Relaxed structures: Fm-3m BaSe(100) on Pnna GeAsSe(001)

5 cells of BaSe(100) on 2 of GeAsSe(001), with [031] along [100]; the film is strained by −2.5% and −2.6% in the plane and +1.0% along its normal. The learned potential PET-MAD placed the film on the substrate, for up to three pairs of terminations. DFT then relaxed up to 6 Å on each side of the interface, with the rest of the substrate held and the rest of the film rigid, and the same atoms of each slab alone.

The interface (32 As, 30 Ba, 32 Ge and 62 Se atoms), relaxed in r2SCAN+rVV10:
156
Lattice="10.1823 0 0 0 10.1889 0 0 0 56" pbc="T T F"
Se 4.739 1.583 7.522
Se 9.83 1.583 7.522
Se 2.9 8.609 7.519
Se 7.992 8.609 7.519
As 2.148 4.232 7.797
As 7.239 4.232 7.797
As 0.402 5.965 7.796
As 5.493 5.965 7.796
Ge 3.823 0 9.004
Ge 8.914 0 9.004
Ge 1.03 2.556 9.196
Ge 6.122 2.556 9.196
Ge 1.521 7.64 9.197
Ge 6.612 7.64 9.197
Ge 3.821 5.096 9.4
Ge 8.912 5.096 9.4
As 2.145 0.879 10.596
As 7.237 0.879 10.596
As 0.406 9.315 10.602
As 5.497 9.315 10.602
Se 4.718 3.491 10.875
Se 9.809 3.491 10.875
Se 2.925 6.698 10.875
Se 8.016 6.698 10.875
Se 2.181 3.502 13.498
Se 7.272 3.502 13.498
Se 0.365 6.687 13.498
Se 5.456 6.687 13.498
As 4.691 0.873 13.733
As 9.783 0.873 13.733
As 2.945 9.316 13.733
As 8.037 9.316 13.733
Ge 1.273 5.094 14.984
Ge 6.364 5.094 14.984
Ge 3.595 2.547 15.16
Ge 8.687 2.547 15.16
Ge 4.041 7.642 15.16
Ge 9.133 7.642 15.16
Ge 1.273 0 15.335
Ge 6.364 0 15.335
As 4.691 4.222 16.586
As 9.783 4.222 16.586
As 2.945 5.967 16.586
As 8.037 5.967 16.586
Se 2.181 1.592 16.821
Se 7.272 1.592 16.821
Se 0.365 8.597 16.821
Se 5.456 8.597 16.821
Se 4.726 1.592 19.42
Se 9.818 1.592 19.42
Se 2.91 8.597 19.42
Se 8.002 8.597 19.42
As 2.146 4.222 19.655
As 7.237 4.222 19.655
As 0.4 5.967 19.655
As 5.491 5.967 19.655
Ge 3.818 0 20.906
Ge 8.909 0 20.906
Ge 1.05 2.547 21.082
Ge 6.141 2.547 21.082
Ge 1.496 7.642 21.082
Ge 6.587 7.642 21.082
Ge 3.818 5.094 21.257
Ge 8.909 5.094 21.257
As 2.146 0.873 22.508
As 7.237 0.873 22.508
As 0.4 9.316 22.508
As 5.491 9.316 22.508
Se 4.726 3.502 22.743
Se 9.818 3.502 22.743
Se 2.91 6.687 22.743
Se 8.002 6.687 22.743
Se 7.249 3.526 25.279
Se 0.42 6.68 25.295
Se 2.223 3.46 25.466
Se 5.447 6.747 25.453
As 9.835 0.852 25.577
As 8.033 9.354 25.571
As 4.68 0.903 25.714
As 2.982 9.303 25.723
Ge 1.31 5.14 26.843
Ge 6.362 5.065 26.83
Ge 8.722 2.596 26.905
Ge 9.13 7.614 26.919
Ge 6.424 0.037 27.244
Ge 3.57 2.523 27.182
Ge 4.108 7.684 27.177
Ge 1.25 10.171 27.266
As 9.8 4.238 28.395
As 8.05 5.959 28.394
As 4.717 4.243 28.497
As 2.968 5.963 28.497
Se 7.42 1.657 28.668
Se 0.255 8.543 28.684
Se 5.536 8.689 28.833
Se 2.162 1.511 28.85
Ba 3.902 0.032 31.765
Ba 10.002 2.08 31.773
Se 2.888 3.126 31.844
Ba 7.984 8.18 31.768
Ba 5.95 4.081 31.884
Se 8.995 5.132 31.901
Ba 1.856 6.176 31.897
Se 4.915 7.125 31.853
Se 6.938 1.016 31.969
Se 0.868 9.242 31.961
Se 3.906 0.032 35.13
Se 10.014 2.079 35.12
Ba 2.885 3.08 35.141
Ba 4.929 7.174 35.143
Se 7.981 8.176 35.119
Ba 6.963 1.04 35.178
Se 5.938 4.107 35.161
Ba 8.997 5.128 35.165
Se 1.874 6.147 35.167
Ba 0.849 9.215 35.175
Ba 3.907 0.033 38.484
Se 6.961 1.052 38.484
Ba 10.016 2.071 38.484
Se 2.888 3.089 38.484
Ba 5.943 4.108 38.484
Se 8.998 5.127 38.484
Ba 1.87 6.146 38.484
Se 4.925 7.165 38.484
Ba 7.979 8.184 38.484
Se 0.852 9.203 38.484
Se 3.907 0.033 41.823
Ba 6.961 1.052 41.823
Se 10.016 2.071 41.823
Ba 2.888 3.089 41.823
Se 5.943 4.108 41.823
Ba 8.998 5.127 41.823
Se 1.87 6.146 41.823
Ba 4.925 7.165 41.823
Se 7.979 8.184 41.823
Ba 0.852 9.203 41.823
Ba 3.91 0.032 45.165
Se 6.965 1.05 45.163
Ba 10.019 2.07 45.165
Se 2.892 3.087 45.163
Ba 5.946 4.107 45.165
Se 9.002 5.125 45.163
Ba 1.873 6.145 45.165
Se 4.929 7.163 45.163
Ba 7.983 8.183 45.165
Se 0.856 9.201 45.163
Ba 6.966 1.054 48.431
Ba 2.893 3.092 48.431
Ba 9.002 5.129 48.431
Ba 4.929 7.167 48.431
Ba 0.856 9.205 48.431
Se 3.913 0.034 48.451
Se 10.022 2.072 48.451
Se 5.949 4.109 48.451
Se 1.876 6.147 48.451
Se 7.986 8.185 48.451

The strained slab of Fm-3m BaSe(100) alone (30 Ba and 30 Se atoms), relaxed in r2SCAN+rVV10:
60
Lattice="10.1823 0 0 0 10.1889 0 0 0 30.24" pbc="T T F"
Ba 3.92 0.03 6.842
Se 6.976 1.05 6.823
Ba 10.031 2.07 6.842
Se 2.904 3.088 6.824
Ba 5.957 4.106 6.84
Se 9.012 5.126 6.823
Ba 1.884 6.145 6.844
Se 4.939 7.163 6.823
Ba 7.992 8.183 6.841
Se 0.867 9.202 6.824
Se 3.919 0.031 10.112
Ba 6.973 1.05 10.106
Se 10.028 2.071 10.111
Ba 2.9 3.087 10.108
Se 5.954 4.108 10.111
Ba 9.009 5.125 10.108
Se 1.882 6.145 10.112
Ba 4.936 7.162 10.108
Se 7.992 8.184 10.112
Ba 0.863 9.201 10.11
Ba 3.917 0.028 13.451
Se 6.972 1.047 13.451
Ba 10.027 2.066 13.451
Se 2.899 3.085 13.451
Ba 5.954 4.104 13.451
Se 9.008 5.123 13.451
Ba 1.881 6.142 13.451
Se 4.936 7.16 13.451
Ba 7.99 8.179 13.451
Se 0.863 9.198 13.451
Se 3.917 0.028 16.789
Ba 6.972 1.047 16.789
Se 10.027 2.066 16.789
Ba 2.899 3.085 16.789
Se 5.954 4.104 16.789
Ba 9.008 5.123 16.789
Se 1.881 6.142 16.789
Ba 4.936 7.16 16.789
Se 7.99 8.179 16.789
Ba 0.863 9.198 16.789
Ba 3.921 0.027 20.131
Se 6.976 1.045 20.129
Ba 10.03 2.065 20.131
Se 2.903 3.083 20.129
Ba 5.957 4.103 20.131
Se 9.012 5.121 20.129
Ba 1.884 6.141 20.131
Se 4.939 7.159 20.129
Ba 7.993 8.178 20.131
Se 0.867 9.196 20.129
Se 3.923 0.029 23.418
Ba 6.976 1.05 23.398
Se 10.033 2.067 23.418
Ba 2.903 3.087 23.398
Se 5.96 4.105 23.418
Ba 9.013 5.125 23.398
Se 1.887 6.143 23.418
Ba 4.94 7.163 23.398
Se 7.996 8.181 23.418
Ba 0.867 9.201 23.398
